Relaxed structures from a DFT study of interstitial O near the interface of amorphous Al2O3 on amorphous InGaZnO4

They can include metastable forms and reference structures, such as a clean host or a free molecule. Learned potentials proposed many of the starting structures, and made any amorphous part.

A periodic cell (Al52Ga20In20O159Zn20, charge -2), relaxed in r2SCAN:
271
Lattice="11 0 0 0 11 0 0 0 25.6374" pbc="T T T"
O 7.605 9.458 0.234
O 0.306 9.897 0.248
Ga 8.334 3.707 0.285
In 2.602 3.921 0.472
Zn 6.915 0.21 0.655
Zn 3.598 0.511 0.659
O 5.751 7.168 0.664
Ga 5.723 5.275 1.067
O 9.005 5.289 1.064
In 10.979 6.124 1.146
In 3.618 7.5 1.06
O 1.426 7.697 1.117
In 9.441 9.079 1.065
O 5.873 3.197 1.172
O 3.865 5.368 1.29
O 3.1 2.179 1.617
O 9.095 2.634 1.61
Zn 10.999 2.86 1.628
O 3.378 9.778 1.571
O 0.415 0.943 1.741
Zn 1.505 9.626 1.835
O 0.94 4.44 2.163
O 5.792 0.266 2.297
O 9.669 7.5 2.518
O 8.842 10.535 2.545
Ga 5.838 2.079 2.571
O 6.424 5.527 2.857
Zn 8.468 5.763 2.918
Ga 10.413 0.285 3.128
O 4.353 7.683 3.076
Ga 2.87 2 3.415
Zn 8.883 2.824 3.521
O 0.439 9.693 3.485
In 4.331 9.87 3.457
O 1.1 6.694 3.666
O 7.194 2.017 3.817
O 4.623 2.651 3.875
Ga 1.35 4.846 3.944
Ga 10.77 7.939 3.947
Zn 5.019 4.67 3.974
O 2.924 0.325 4.107
O 9.338 4.526 4.239
In 7.476 10.909 4.237
O 1.655 2.973 4.347
Zn 2.922 7.092 4.252
In 6.081 7.317 4.294
O 6.092 9.389 4.428
O 10.114 1.437 4.526
O 3.22 5.156 4.523
O 7.958 6.903 5.028
Zn 1.633 10.155 5.021
O 2.998 8.811 5.095
Ga 5.691 2.393 5.527
O 6.182 4.189 5.523
Zn 0.098 2.894 5.634
O 10.683 8.091 5.734
O 8.813 10.11 5.658
O 0.828 4.881 5.841
O 6.605 0.898 5.991
In 8.287 4.983 5.958
O 5.051 6.792 6.086
In 2.763 4.015 6.33
O 4.093 2.306 6.547
Zn 0.311 6.511 6.718
In 8.729 8.231 6.667
O 0.886 10.722 6.722
In 9.821 0.52 6.77
In 3.909 8.29 6.912
O 9.679 2.639 7.044
Zn 2.706 0.906 7.067
O 1.448 2.527 7.16
O 4.133 10.396 7.274
Zn 5.619 5.374 7.373
O 9.441 6.25 7.364
O 1.771 7.64 7.583
O 6.985 8.788 7.744
In 6.384 10.834 7.728
O 7.414 4.475 7.788
Ga 0.834 9.246 7.875
O 3.937 4.5 7.98
O 8.409 0.429 8.37
In 8.025 2.595 8.528
Ga 4.319 2.728 8.548
O 10.122 8.929 8.471
O 6.003 1.956 8.622
In 0.211 3.103 8.78
Zn 8.519 5.574 9.023
O 4.161 8.325 9.005
O 3.26 1.179 9.057
Ga 3.842 10.221 9.178
O 10.907 1.087 9.339
O 5.872 6.077 9.254
O 1.93 9.762 9.338
O 9.419 3.879 9.628
Zn 2.233 7.582 9.568
In 6.271 8.135 9.6
O 5.63 10.466 9.765
Zn 1.601 0.551 10.033
O 1.566 4.019 10.028
Ga 9.949 8.003 10.107
O 8.302 7.133 10.173
In 9.361 0.26 10.436
O 4.402 3.435 10.39
Ga 4.646 5.296 10.358
O 0.453 7.024 10.427
Zn 5.984 1.342 10.528
O 7.917 1.77 10.617
O 3.16 6.421 10.765
Ga 2.722 3.116 11.199
O 9.78 9.435 11.315
O 2.066 1.466 11.623
In 9.075 3.135 11.701
In 1.096 5.465 11.714
O 5.913 8.397 11.684
O 3.393 9.363 11.851
O 5.352 5.891 12.035
Zn 7.372 6.538 11.985
Ga 4.233 7.531 11.951
O 5.197 1.148 12.227
O 10.885 3.783 12.308
Zn 5.139 10.201 12.344
O 8.053 4.793 12.401
O 10.054 1.077 12.461
O 2.693 4.289 12.594
Ga 0.857 1.25 12.977
O 8.302 7.879 13.194
Ga 9.81 9.029 13.158
Ga 2.267 9.1 13.321
Zn 4.252 4.948 13.441
O 7.728 2.312 13.52
O 3.238 7.328 13.477
O 0.498 8.308 13.526
Ga 5.867 2.09 13.619
O 0.377 5.725 13.763
O 1.457 10.751 13.856
O 5.809 3.893 14.03
Al 7.681 4.164 14.007
Al 10.993 4.042 14.123
O 6.162 10.093 14.07
O 0.829 2.462 14.305
Ga 6.982 8.477 14.293
O 9.433 10.087 14.612
In 9.185 1.226 14.694
O 9.337 3.731 14.833
Al 0.47 7.079 14.849
O 7.431 5.641 15.016
O 3.023 9.22 15.111
O 5.093 1.467 15.215
O 5.577 7.547 15.236
Al 3.605 7.494 15.284
O 4.058 5.66 15.372
Al 1.828 10.433 15.622
Al 6.006 10.994 15.605
O 2.989 3.385 15.79
Al 5.788 5.641 15.805
O 1.931 6.784 15.762
O 7.563 0.668 15.922
O 10.046 7.41 15.856
O 0.617 4.258 16.021
O 7.839 8.313 16.032
Al 1.325 2.483 16.064
Al 2.389 5.039 16.065
Al 8.503 6.538 16.17
O 2.192 0.977 16.293
Al 9.607 9.304 16.282
O 10.486 1.856 16.442
Al 4.529 2.759 16.354
O 0.434 9.668 16.439
Al 9.748 3.513 16.698
O 5.744 4.067 16.77
O 5.442 9.798 16.779
Al 6.272 8.173 16.947
O 8.892 5.096 17.18
O 8.121 2.721 17.292
O 6.717 6.386 17.327
O 4.074 7.664 17.327
O 8.835 10.241 17.585
Al 8.063 0.911 17.676
Al 7.288 4.187 17.651
O 2.547 5.181 17.837
O 2.723 10.19 17.751
O 4.287 1.924 17.871
Al 4.157 9.338 17.89
Al 2.604 1.056 18.14
O 1.532 2.59 18.056
Al 1.032 9.554 18.147
Al 2.85 6.823 18.344
O 10.364 3.555 18.497
O 6.498 0.511 18.579
O 1.535 7.9 18.572
Al 1.192 4.296 18.664
O 6.654 8.445 18.69
O 0.871 0.248 18.847
Al 10.87 1.838 18.771
O 0.175 5.736 18.931
O 10.483 9.044 18.891
O 9.288 1.101 19.06
Al 7.236 6.771 19.13
Al 9.491 5.052 19.204
O 7.48 4.735 19.33
O 8.982 6.836 19.265
Al 10.815 7.408 19.34
Al 5.166 1.506 19.397
Al 9.432 10.345 19.438
O 4.569 9.355 19.664
Al 6.416 10.007 19.677
O 3.402 0.908 19.862
O 3.564 6.688 19.956
O 6.002 2.81 20.417
O 1.954 4.242 20.361
O 6.02 6.39 20.378
O 8.002 10.04 20.416
O 0.524 1.944 20.504
Al 0.899 0.182 20.73
Al 6.196 4.62 20.78
Al 4.908 7.773 20.759
O 5.636 0.356 20.853
O 2.062 9.772 20.859
Al 3.763 10.496 20.918
O 9.794 4.716 20.955
Al 3.015 5.472 21.092
O 0.161 7.413 21.076
O 10.337 10.457 21.09
Al 1.389 3.005 21.503
O 6.199 8.747 21.575
O 4.436 4.561 21.666
Al 6.638 1.66 21.751
Al 1.699 8.164 21.795
Al 0.114 5.741 21.857
O 3.623 8.219 22.005
Al 7.649 9.589 22.064
O 8.287 2.338 22.227
O 1.895 6.249 22.203
O 7.22 4.838 22.308
Al 8.893 4.155 22.381
O 2.746 2.42 22.523
O 1.011 0.437 22.557
O 0.498 3.968 22.648
O 3.908 10.911 22.736
Al 10.592 10.222 22.835
Al 4.198 3.333 22.912
O 7.085 0.099 22.99
O 9.078 9.032 22.986
O 5.661 2.362 23.106
O 9.84 5.896 23.139
Al 2.495 0.805 23.302
O 0.783 8.85 23.281
O 5.064 6.443 23.638
Al 4.186 7.916 23.625
Al 6.611 5.742 23.71
Al 5.417 10.814 23.685
Al 8.676 1.636 23.827
Al 9.315 7.434 23.766
O 10 0.494 24.198
O 9.334 3.495 24.191
O 7.623 7.127 24.217
Al 0.108 3.915 24.329
O 5.39 9.128 24.274
O 4.109 3.458 24.677
O 2.863 8.05 24.757
O 2.175 0.509 24.97
Al 5.752 2.623 25.011
Al 1.074 8.39 25.007
O 6.719 4.575 25.089
O 5.226 0.789 25.185
O 7.524 1.924 25.174
O 1.024 5.121 25.209
O 10.296 7.654 25.238
Al 6.593 8.201 25.192
O 0.606 2.554 25.339
Al 0.457 0.721 25.487

A periodic cell (Al52Ga20In20O159Zn20, charge -2), relaxed in r2SCAN:
271
Lattice="11 0 0 0 11 0 0 0 25.6374" pbc="T T T"
O 7.586 9.471 0.246
O 0.294 9.911 0.246
Ga 8.292 3.731 0.309
In 2.575 3.937 0.481
Zn 6.884 0.232 0.614
Zn 3.62 0.513 0.698
O 5.73 7.168 0.663
Ga 5.704 5.284 1.088
O 8.972 5.31 1.078
In 3.595 7.5 1.077
O 1.397 7.698 1.118
In 9.426 9.085 1.091
O 5.882 3.22 1.175
In 10.951 6.13 1.155
O 3.846 5.377 1.302
O 3.099 2.201 1.611
O 9.075 2.646 1.604
Zn 10.976 2.875 1.642
O 3.373 9.744 1.554
O 0.42 0.961 1.747
Zn 1.504 9.623 1.829
O 5.667 0.293 2.175
O 0.925 4.454 2.166
O 9.684 7.497 2.541
Ga 5.831 2.07 2.557
O 8.869 10.521 2.578
O 6.425 5.532 2.872
Zn 8.471 5.762 2.952
Ga 10.445 0.281 3.141
O 4.381 7.682 3.082
Ga 2.89 1.998 3.406
In 4.389 9.869 3.418
Zn 8.861 2.805 3.525
O 0.468 9.688 3.491
O 1.148 6.704 3.672
O 7.191 1.939 3.791
O 4.64 2.647 3.877
Ga 1.384 4.852 3.938
Zn 5.058 4.657 4.017
Ga 10.804 7.932 3.96
O 2.965 0.308 4.06
O 9.327 4.501 4.247
O 1.675 2.972 4.331
Zn 2.965 7.094 4.281
In 6.107 7.318 4.309
O 6.18 9.39 4.34
In 7.587 10.894 4.334
O 10.113 1.446 4.505
O 3.251 5.154 4.533
Zn 1.708 10.132 4.99
O 7.979 6.888 5.056
O 3.086 8.81 5.122
Ga 5.706 2.341 5.522
O 6.229 4.127 5.532
Zn 0.081 2.894 5.6
O 10.719 8.062 5.747
O 8.92 10.111 5.734
O 0.842 4.861 5.822
O 6.602 0.844 6.005
In 8.297 4.955 5.984
O 5.106 6.772 6.118
In 2.778 3.972 6.307
O 4.1 2.248 6.533
Zn 0.343 6.479 6.72
In 8.762 8.216 6.7
O 0.987 10.673 6.696
In 9.94 0.505 6.891
O 9.659 2.635 7.013
In 3.954 8.26 6.955
Zn 2.714 0.863 7.086
O 1.447 2.502 7.115
O 4.189 10.356 7.34
Zn 5.636 5.369 7.437
O 9.474 6.223 7.374
O 1.828 7.594 7.58
O 7.417 4.475 7.828
O 7.002 8.762 7.797
Ga 0.887 9.197 7.843
In 6.379 10.808 7.778
O 3.959 4.453 7.95
O 8.397 0.383 8.355
O 10.167 8.902 8.449
In 8.044 2.576 8.521
Ga 4.348 2.685 8.513
O 6.022 1.89 8.61
In 0.251 3.072 8.753
Zn 8.599 5.519 9.037
O 10.93 0.975 9.062
O 3.262 1.159 9.058
O 4.183 8.288 9.062
Ga 3.84 10.189 9.241
O 5.863 6.059 9.335
O 1.934 9.734 9.334
O 9.49 3.836 9.608
Zn 2.261 7.565 9.59
In 6.286 8.11 9.664
O 5.619 10.419 9.89
Zn 1.55 0.543 10.009
O 1.654 3.884 10.025
Ga 9.991 7.938 10.068
O 8.32 7.09 10.155
In 9.399 0.193 10.308
O 4.507 3.366 10.354
Ga 4.687 5.226 10.45
O 0.485 6.942 10.373
Zn 6.045 1.423 10.572
O 7.97 1.752 10.559
O 3.17 6.36 10.794
Ga 2.846 2.982 11.175
O 9.707 9.354 11.247
O 2.182 1.348 11.612
In 9.161 3.025 11.717
In 1.238 5.38 11.664
O 3.369 9.319 11.764
Zn 7.451 6.419 11.932
O 5.917 8.309 11.857
O 10.296 1.085 12.003
Ga 4.204 7.45 12.01
O 5.35 5.822 12.126
Zn 4.969 10.342 12.21
O 5.432 1.196 12.319
O 10.905 3.858 12.298
O 8.09 4.723 12.361
O 2.846 4.168 12.545
Ga 0.879 1.266 12.926
Ga 9.774 8.939 13.072
O 8.245 7.804 13.214
Ga 2.273 9.141 13.286
O 0.517 8.289 13.386
O 8.128 2.332 13.544
Zn 4.397 4.662 13.506
O 3.21 7.412 13.522
O 0.732 5.658 13.75
Ga 6.609 8.372 13.808
O 1.447 10.769 13.831
Ga 6.202 1.862 13.864
Al 7.765 4.17 14.008
O 5.79 9.965 13.977
O 5.979 3.686 14.066
Al 0.019 4.085 14.09
O 0.756 2.457 14.292
O 9.438 10.065 14.44
Al 0.593 7.081 14.718
O 9.4 4.075 14.883
In 9.095 1.067 15.043
O 7.35 5.648 15.018
O 4.669 1.383 15.149
O 3.025 9.288 15.118
O 5.598 7.592 15.248
O 7.036 0.894 15.319
O 4.057 5.667 15.329
Al 3.601 7.54 15.327
Al 5.594 10.91 15.456
O 10.122 7.353 15.604
Al 1.794 10.47 15.587
O 2.929 3.422 15.81
O 1.937 6.848 15.811
Al 5.749 5.688 15.881
Al 8.61 6.519 15.972
Al 1.288 2.527 16.059
O 0.606 4.298 16.085
Al 2.373 5.087 16.063
Al 9.55 9.301 16.123
O 8.019 8.231 16.228
O 2.082 0.995 16.332
Al 4.452 2.711 16.319
O 0.374 9.694 16.361
O 10.48 1.975 16.484
Al 9.789 3.66 16.668
O 5.683 4.033 16.754
O 5.423 9.793 16.795
O 8.773 10.755 16.84
Al 6.398 8.236 16.91
O 8.073 2.711 17.207
O 8.812 5.168 17.198
O 3.912 7.699 17.303
O 6.494 6.406 17.399
Al 7.23 4.2 17.613
Al 8.003 1.014 17.793
O 2.471 5.235 17.848
O 2.66 10.205 17.772
O 4.24 1.906 17.88
Al 4.107 9.34 17.874
Al 2.557 1.07 18.147
O 1.484 2.613 18.101
Al 0.897 9.62 18.072
Al 2.668 6.908 18.309
O 10.282 3.584 18.513
O 6.489 0.525 18.606
Al 1.112 4.348 18.643
O 1.331 7.99 18.579
Al 10.841 1.867 18.745
O 6.683 8.52 18.689
O 10.174 9.137 18.684
O 0.784 0.241 18.878
O 0.073 5.797 18.906
O 9.269 1.031 19.061
Al 7.141 6.798 19.094
Al 9.402 5.088 19.213
O 7.422 4.713 19.313
O 8.877 6.854 19.344
Al 10.646 7.486 19.302
Al 5.108 1.521 19.409
O 4.525 9.371 19.648
Al 6.375 9.993 19.744
Al 9.477 10.397 19.698
O 3.314 0.932 19.893
O 3.429 6.773 19.924
O 1.859 4.288 20.348
O 5.927 6.403 20.345
O 5.954 2.815 20.425
O 0.462 1.955 20.518
O 7.973 10.136 20.497
Al 4.825 7.787 20.727
Al 0.946 0.225 20.762
O 5.565 0.372 20.848
Al 6.139 4.638 20.758
O 9.745 4.733 20.949
O 2.049 9.787 20.884
Al 3.737 10.515 20.925
Al 2.939 5.516 21.046
O 0.076 7.493 21.034
O 10.409 10.423 21.159
Al 1.332 3.044 21.497
O 6.166 8.78 21.495
O 4.361 4.6 21.624
Al 6.586 1.675 21.778
Al 0.041 5.795 21.815
Al 1.648 8.187 21.778
O 3.595 8.222 22.014
Al 7.583 9.602 22.12
O 8.255 2.347 22.24
O 1.812 6.296 22.161
O 7.175 4.861 22.288
Al 8.853 4.189 22.38
O 2.704 2.472 22.523
O 1.006 0.473 22.592
O 0.443 4.002 22.645
O 3.868 10.937 22.742
Al 4.154 3.398 22.906
Al 10.6 10.25 22.915
O 6.99 0.106 22.986
O 9.04 9.078 23.015
O 5.625 2.437 23.098
O 9.784 5.939 23.114
Al 2.487 0.864 23.331
O 0.754 8.856 23.295
O 5.023 6.427 23.631
Al 4.149 7.9 23.631
Al 6.58 5.755 23.705
Al 5.354 10.811 23.7
Al 9.278 7.466 23.775
Al 8.695 1.712 23.855
O 9.987 0.529 24.216
O 9.309 3.53 24.197
O 7.58 7.156 24.201
Al 0.089 3.938 24.331
O 5.364 9.12 24.265
O 4.075 3.498 24.677
O 2.835 8.038 24.764
O 2.181 0.542 24.998
Al 5.723 2.66 24.996
Al 1.052 8.386 25.018
O 6.698 4.591 25.082
O 5.19 0.828 25.153
O 7.499 1.943 25.166
O 0.998 5.148 25.209
O 10.258 7.67 25.247
Al 6.569 8.215 25.21
O 0.586 2.578 25.343
Al 0.466 0.744 25.515

A periodic cell (Al52Ga20In20O159Zn20), relaxed in r2SCAN:
271
Lattice="11 0 0 0 11 0 0 0 25.6374" pbc="T T T"
O 7.572 9.463 0.232
O 0.281 9.901 0.242
Ga 8.299 3.743 0.309
In 2.566 3.941 0.49
Zn 6.939 0.238 0.682
Zn 3.545 0.536 0.688
O 5.7 7.168 0.655
Ga 5.688 5.285 1.08
O 8.956 5.325 1.091
In 3.574 7.498 1.094
O 1.386 7.705 1.145
In 9.413 9.076 1.056
O 5.836 3.221 1.177
In 10.941 6.129 1.175
O 3.833 5.372 1.319
O 3.073 2.201 1.644
O 9.086 2.662 1.61
Zn 10.991 2.884 1.643
O 3.344 9.8 1.594
O 0.403 0.96 1.741
Zn 1.467 9.633 1.846
O 0.924 4.468 2.19
O 5.821 0.279 2.353
O 9.641 7.532 2.544
O 8.793 10.59 2.46
Ga 5.802 2.111 2.578
O 6.391 5.548 2.868
Zn 8.441 5.804 2.954
Ga 10.365 0.293 3.088
O 4.295 7.689 3.097
Ga 2.839 2.027 3.441
Zn 8.858 2.877 3.512
O 0.399 9.722 3.499
In 4.274 9.875 3.487
O 1.056 6.718 3.722
O 7.168 2.082 3.819
O 4.594 2.678 3.892
Zn 4.985 4.689 3.979
Ga 1.338 4.875 3.979
Ga 10.733 7.977 3.979
O 2.903 0.356 4.142
In 7.374 10.915 4.127
O 9.352 4.555 4.259
Zn 2.876 7.12 4.294
In 6.032 7.315 4.296
O 1.63 3.008 4.372
O 10.108 1.467 4.479
O 6.027 9.379 4.459
O 3.205 5.187 4.573
O 7.924 6.894 5.013
Zn 1.603 10.197 5.035
O 2.963 8.843 5.132
Ga 5.704 2.422 5.508
O 6.172 4.226 5.53
O 8.764 10.063 5.475
Zn 0.12 2.964 5.669
O 10.649 8.131 5.78
O 6.564 0.882 5.929
O 0.847 4.916 5.906
In 8.28 4.986 5.97
O 5.051 6.835 6.129
In 2.785 4.057 6.396
In 9.764 0.556 6.472
O 4.131 2.334 6.593
In 8.658 8.242 6.596
Zn 0.284 6.543 6.745
O 0.821 10.76 6.723
In 3.881 8.313 6.942
O 9.703 2.642 7.008
Zn 2.72 0.945 7.12
O 1.48 2.532 7.183
O 4.127 10.418 7.319
Zn 5.649 5.408 7.373
O 9.401 6.307 7.394
O 1.743 7.699 7.604
In 6.341 10.832 7.669
O 7.416 4.446 7.798
O 7.03 8.822 7.803
Ga 0.805 9.306 7.887
O 4.003 4.524 8.028
O 8.426 0.423 8.123
In 8.081 2.563 8.501
Ga 4.413 2.728 8.548
O 6.074 1.883 8.634
O 10.108 9.06 8.618
In 0.244 3.055 8.819
Zn 8.53 5.525 9.032
O 3.32 1.192 9.143
O 4.191 8.347 9.052
Ga 3.866 10.244 9.23
O 5.932 6.13 9.266
O 1.942 9.781 9.342
O 10.942 1.119 9.541
O 9.425 3.81 9.629
Zn 2.265 7.639 9.571
In 6.304 8.162 9.665
O 5.69 10.41 9.815
O 1.754 3.894 9.956
In 9.349 10.917 9.957
Zn 1.628 0.514 10.148
Ga 9.993 7.912 10.135
O 8.326 7.081 10.227
Ga 4.711 5.292 10.338
O 0.505 6.944 10.35
O 4.578 3.423 10.37
Zn 6.109 1.288 10.553
O 8.066 1.494 10.574
O 3.214 6.428 10.748
Ga 2.913 2.981 11.159
O 9.779 9.388 11.297
In 1.294 5.357 11.526
O 2.187 1.4 11.719
In 9.175 2.835 11.722
O 3.392 9.394 11.815
O 5.902 8.501 11.946
O 5.446 5.946 12.011
Zn 7.547 6.285 11.968
Ga 4.233 7.528 11.969
O 10.981 3.712 12.092
O 5.245 1.25 12.249
O 8.14 4.545 12.387
Zn 5.016 10.353 12.373
O 2.884 4.231 12.481
O 10.157 1.14 12.823
Ga 0.978 1.297 13.095
Ga 9.81 8.96 13.098
O 8.315 7.771 13.196
Ga 2.304 9.151 13.321
Zn 4.374 4.883 13.414
O 0.562 8.296 13.407
O 3.26 7.39 13.495
O 0.706 5.609 13.605
Ga 5.97 2.067 13.695
O 7.835 2.212 13.722
Al 0.083 4.01 13.824
Ga 6.702 8.444 13.754
O 1.543 10.774 13.945
O 5.913 3.87 14.014
O 6.256 10.198 14.047
Al 7.803 4.087 14.07
O 1.07 2.645 14.32
Al 0.688 6.981 14.619
O 9.494 9.95 14.595
O 9.571 3.966 14.746
In 9.292 1.087 14.833
O 7.495 5.615 15.02
O 3.137 9.251 15.106
O 5.758 7.613 15.208
O 4.134 5.719 15.3
Al 3.659 7.528 15.318
O 5.345 1.467 15.378
O 10.23 7.232 15.567
O 1.993 6.786 15.748
Al 1.969 10.44 15.685
Al 6.164 10.917 15.653
Al 5.838 5.706 15.774
O 3.099 3.413 15.863
Al 8.676 6.492 16.044
Al 9.856 8.967 16.039
Al 1.436 2.539 16.092
Al 2.514 5.074 16.111
O 7.802 0.259 16.252
O 2.271 1.01 16.32
O 10.586 1.897 16.399
Al 4.622 2.766 16.445
O 8.147 2.964 16.37
O 0.74 4.288 16.365
O 8.22 8.241 16.378
O 0.481 9.659 16.391
Al 9.949 3.666 16.578
O 5.71 4.159 16.751
O 5.539 9.73 16.781
Al 6.537 8.208 16.945
O 8.943 5.162 17.213
O 3.991 7.67 17.299
O 6.668 6.381 17.358
Al 7.243 4.406 17.599
O 7.564 2.631 17.708
O 2.743 10.154 17.705
Al 7.82 0.9 17.878
O 2.626 5.225 17.884
Al 4.219 9.314 17.871
O 4.315 1.916 17.954
O 1.531 2.547 18.109
Al 0.995 9.559 18.108
Al 2.636 1.044 18.167
Al 2.785 6.885 18.36
O 10.194 3.44 18.457
Al 1.177 4.314 18.514
O 1.396 7.918 18.57
O 10.212 9.05 18.59
O 6.398 0.358 18.712
O 9.322 0.715 18.743
Al 10.865 1.775 18.662
O 6.747 8.473 18.733
O 0.869 0.187 18.848
O 0.11 5.704 18.857
Al 9.453 5.009 19.205
Al 7.216 6.766 19.177
O 7.447 4.776 19.33
Al 10.711 7.392 19.276
O 8.956 6.814 19.363
Al 5.106 1.466 19.509
O 4.543 9.307 19.671
Al 9.487 10.226 19.693
O 3.338 0.855 19.911
Al 6.361 9.892 19.871
O 3.462 6.74 19.986
O 1.851 4.24 20.31
O 5.948 6.381 20.378
O 0.407 1.892 20.468
O 6.008 2.766 20.456
O 7.993 10.14 20.547
Al 0.962 0.182 20.736
Al 6.154 4.603 20.78
Al 4.836 7.733 20.785
O 5.555 0.328 20.949
O 9.773 4.674 20.941
O 2.049 9.734 20.86
Al 2.938 5.439 21.047
O 0.124 7.435 21.004
Al 3.74 10.435 20.987
O 10.443 10.338 21.117
Al 1.288 3 21.448
O 6.205 8.756 21.495
O 4.375 4.539 21.617
Al 6.595 1.639 21.838
Al 0.067 5.748 21.816
Al 1.665 8.144 21.785
O 3.611 8.26 22.035
O 1.842 6.252 22.172
Al 7.597 9.598 22.183
O 8.264 2.315 22.26
O 7.187 4.83 22.3
Al 8.869 4.166 22.386
O 2.682 2.445 22.484
O 0.996 0.447 22.554
O 0.446 3.964 22.639
O 3.849 10.916 22.794
Al 4.135 3.351 22.911
Al 10.614 10.219 22.9
O 9.067 9.056 23.024
O 6.999 0.086 23.052
O 5.605 2.384 23.138
O 9.792 5.916 23.094
Al 2.459 0.857 23.321
O 0.767 8.827 23.289
O 5.027 6.427 23.584
Al 6.578 5.74 23.704
Al 4.145 7.896 23.655
Al 9.285 7.433 23.777
Al 5.343 10.819 23.759
Al 8.696 1.699 23.883
O 9.995 0.515 24.208
O 9.311 3.525 24.206
O 7.58 7.144 24.198
Al 0.095 3.93 24.331
O 5.362 9.11 24.266
O 4.048 3.466 24.68
O 2.83 8.026 24.785
O 2.143 0.538 24.983
Al 5.708 2.641 25.026
Al 1.047 8.374 25.026
O 6.686 4.589 25.093
O 5.194 0.805 25.244
O 7.499 1.945 25.194
O 0.987 5.146 25.219
O 10.266 7.645 25.244
Al 6.562 8.204 25.209
O 0.582 2.575 25.348
Al 0.437 0.739 25.512
